Relaxed surfaces of W3Ni2Ir3 (Amm2)

Miller indices refer to the conventional cell with roughly a = 4.3 Å, b = 5.4 Å, c = 9.4 Å. A slab's termination, or an adsorbate's site, needn't be the most stable one. Unless it was free, the lattice is the bulk crystal's, which may come from another functional.

A (100) slab (6 Ir, 4 Ni and 6 W atoms), relaxed in r2SCAN with the first 8 atoms held:
16
Lattice="5.4305 0 0 -2.7152 4.731 0 0 0 21.2196" pbc="T T F"
Ir 1.345 0.747 6.196
Ir 4.085 0.747 6.196
W 0 3.134 6.227
Ir 2.715 3.139 6.192
W 2.715 0.03 8.28
Ni -1.32 2.391 8.28
Ni 1.32 2.391 8.28
W 2.715 4.653 8.28
Ir 1.356 0.823 10.469
Ir 4.075 0.823 10.469
W 0 3.098 10.512
Ir 2.715 3.122 10.492
Ni -1.304 2.406 12.578
Ni 1.304 2.406 12.578
W 0 4.716 12.577
W 2.715 4.683 12.552

A (100) slab (6 Ir, 4 Ni and 6 W atoms), relaxed in r2SCAN with the first 8 atoms held:
16
Lattice="5.4305 0 0 -2.7152 4.731 0 0 0 21.2196" pbc="T T F"
Ni -1.306 2.407 6.184
Ni 1.306 2.407 6.184
W 0 4.713 6.183
W 2.715 4.67 6.199
Ir 1.346 0.83 8.28
Ir 4.084 0.83 8.28
W 0 3.097 8.28
Ir 2.715 3.111 8.28
Ni -1.281 2.398 10.45
Ni 1.281 2.398 10.45
W 2.715 0.065 10.491
W 2.715 4.648 10.504
W 0 3.141 12.518
Ir 1.346 0.752 12.569
Ir 4.085 0.752 12.569
Ir 2.715 3.135 12.56

A (100) slab with H2O added as an adsorbate (2 H, 6 Ir, 4 Ni, 1 O and 6 W atoms), relaxed in r2SCAN with the first 8 atoms held:
19
Lattice="5.4305 0 0 -2.7152 4.731 0 0 0 21.2196" pbc="T T F"
Ir 1.345 0.747 6.196
Ir 4.085 0.747 6.196
W 0 3.134 6.227
Ir 2.715 3.139 6.192
W 2.715 0.03 8.28
Ni -1.32 2.391 8.28
Ni 1.32 2.391 8.28
W 2.715 4.653 8.28
Ir 1.35 0.82 10.472
Ir 4.079 0.817 10.476
W -0.003 3.085 10.484
Ir 2.715 3.129 10.5
W -0.007 4.7 12.541
Ni -1.306 2.403 12.562
Ni 1.298 2.407 12.566
W 2.723 4.689 12.613
O 5.365 0.016 14.887
H 4.917 0.873 14.997
H 1.984 4.06 15.061

A (100) slab with H2O added as an adsorbate (2 H, 6 Ir, 4 Ni, 1 O and 6 W atoms), relaxed in r2SCAN with the first 8 atoms held:
19
Lattice="5.4305 0 0 -2.7152 4.731 0 0 0 21.2196" pbc="T T F"
Ni -1.306 2.407 6.184
Ni 1.306 2.407 6.184
W 0 4.713 6.183
W 2.715 4.67 6.199
Ir 1.346 0.83 8.28
Ir 4.084 0.83 8.28
W 0 3.097 8.28
Ir 2.715 3.111 8.28
Ni -1.281 2.406 10.448
Ni 1.281 2.406 10.448
W 2.715 0.05 10.51
W 2.715 4.651 10.483
Ir 1.34 0.776 12.548
Ir 4.09 0.776 12.548
Ir 2.715 3.149 12.547
W 0 3.106 12.582
O 0 3.349 14.889
H -0.774 3.93 14.974
H 0.774 3.93 14.974

A (100) slab with NH3 added as an adsorbate (3 H, 6 Ir, 1 N, 4 Ni and 6 W atoms), relaxed in r2SCAN with the first 8 atoms held:
20
Lattice="5.4305 0 0 -2.7152 4.731 0 0 0 21.2196" pbc="T T F"
Ir 1.345 0.747 6.196
Ir 4.085 0.747 6.196
W 0 3.134 6.227
Ir 2.715 3.139 6.192
W 2.715 0.03 8.28
Ni -1.32 2.391 8.28
Ni 1.32 2.391 8.28
W 2.715 4.653 8.28
Ir 1.35 0.818 10.471
Ir 4.081 0.818 10.471
W 0 3.083 10.479
Ir 2.715 3.129 10.507
W 0 4.703 12.533
Ni -1.292 2.402 12.566
Ni 1.292 2.402 12.565
W 2.715 4.688 12.63
N 2.715 4.663 14.89
H -0.005 0.893 15.217
H -1.887 4.18 15.221
H 1.893 4.171 15.222

A (100) slab with NH3 added as an adsorbate (3 H, 6 Ir, 1 N, 4 Ni and 6 W atoms), relaxed in r2SCAN with the first 8 atoms held:
20
Lattice="5.4305 0 0 -2.7152 4.731 0 0 0 21.2196" pbc="T T F"
Ni -1.306 2.407 6.184
Ni 1.306 2.407 6.184
W 0 4.713 6.183
W 2.715 4.67 6.199
Ir 1.346 0.83 8.28
Ir 4.084 0.83 8.28
W 0 3.097 8.28
Ir 2.715 3.111 8.28
Ni -1.28 2.402 10.45
Ni 1.28 2.401 10.449
W 2.715 0.048 10.51
W 2.715 4.651 10.479
Ir 2.715 3.14 12.54
Ir 1.342 0.763 12.551
Ir 4.088 0.763 12.551
W 0 3.093 12.602
N -0.001 3.236 14.888
H -0.835 3.736 15.175
H 0.828 3.743 15.175
H 0.002 2.307 15.297
